Relaxed crystal structures

C10N2SeF6 (P21), relaxed in r2SCAN+rVV10:
{"group": "P2_1", "cell": {"a": 4.289, "b": 7.694, "c": 13.88, "beta": 95.05}, "sites": [["C", "2a", 0.0168, 0, 0.2968], ["C", "2a", 0.0511, 0.7381, 0.1984], ["C", "2a", 0.0747, 0.4846, 0.0955], ["C", "2a", 0.1268, 0.8958, 0.8487], ["C", "2a", 0.1296, 0.9151, 0.2216], ["C", "2a", 0.1486, 0.1455, 0.7425], ["C", "2a", 0.1636, 0.6528, 0.1195], ["C", "2a", 0.1791, 0.4135, 0.6412], ["C", "2a", 0.2341, 0.9759, 0.7687], ["C", "2a", 0.2549, 0.2322, 0.6589], ["N", "2a", 0.2876, 0.4861, 0.5648], ["N", "2a", 0.4199, 0.1586, 0.594], ["Se", "2a", 0.5077, 0.8195, 0.4948], ["F", "2a", 0.0953, 0.1649, 0.3145], ["F", "2a", 0.1872, 0.4065, 0.0206], ["F", "2a", 0.2119, 0.7342, 0.8711], ["F", "2a", 0.3182, 0.0013, 0.1669], ["F", "2a", 0.3655, 0.7291, 0.0653], ["F", "2a", 0.4279, 0.8849, 0.7185]]}

CuBC4N4 (P-43m), relaxed in r2SCAN+rVV10:
{"group": "P-43m", "cell": {"a": 5.37}, "sites": [["Cu", "1a", 0, 0, 0], ["B", "1b", 0.5, 0.5, 0.5], ["C", "4e", 0.3301, 0.3301, 0.3301], ["N", "4e", 0.2062, 0.2062, 0.2062]]}

LiBC4N4 (P-43m), relaxed in r2SCAN+rVV10:
{"group": "P-43m", "cell": {"a": 5.463}, "sites": [["Li", "1a", 0, 0, 0], ["B", "1b", 0.5, 0.5, 0.5], ["C", "4e", 0.3328, 0.3328, 0.3328], ["N", "4e", 0.2113, 0.2113, 0.2113]]}

Al2CS (I-42d), relaxed in r2SCAN+rVV10:
{"group": "I-42d", "cell": {"a": 5.007, "c": 9.665}, "sites": [["Al", "8d", 0.1763, 0.25, 0.125], ["C", "4a", 0, 0, 0], ["S", "4b", 0, 0, 0.5]]}

B2CS (I-42d), relaxed in r2SCAN+rVV10:
{"group": "I-42d", "cell": {"a": 4.144, "c": 8.192}, "sites": [["B", "8d", 0.1853, 0.25, 0.125], ["C", "4a", 0, 0, 0], ["S", "4b", 0, 0, 0.5]]}

Al2CS (Pna21), relaxed in r2SCAN+rVV10:
{"group": "Pna2_1", "cell": {"a": 6.005, "b": 7.07, "c": 5.719}, "sites": [["Al", "4a", 0.3843, 0.1618, 0.912], ["Al", "4a", 0.0543, 0.0888, 0.3332], ["C", "4a", 0.0742, 0.1259, -0.0038], ["S", "4a", 0.4169, 0.1245, 0.4961]]}
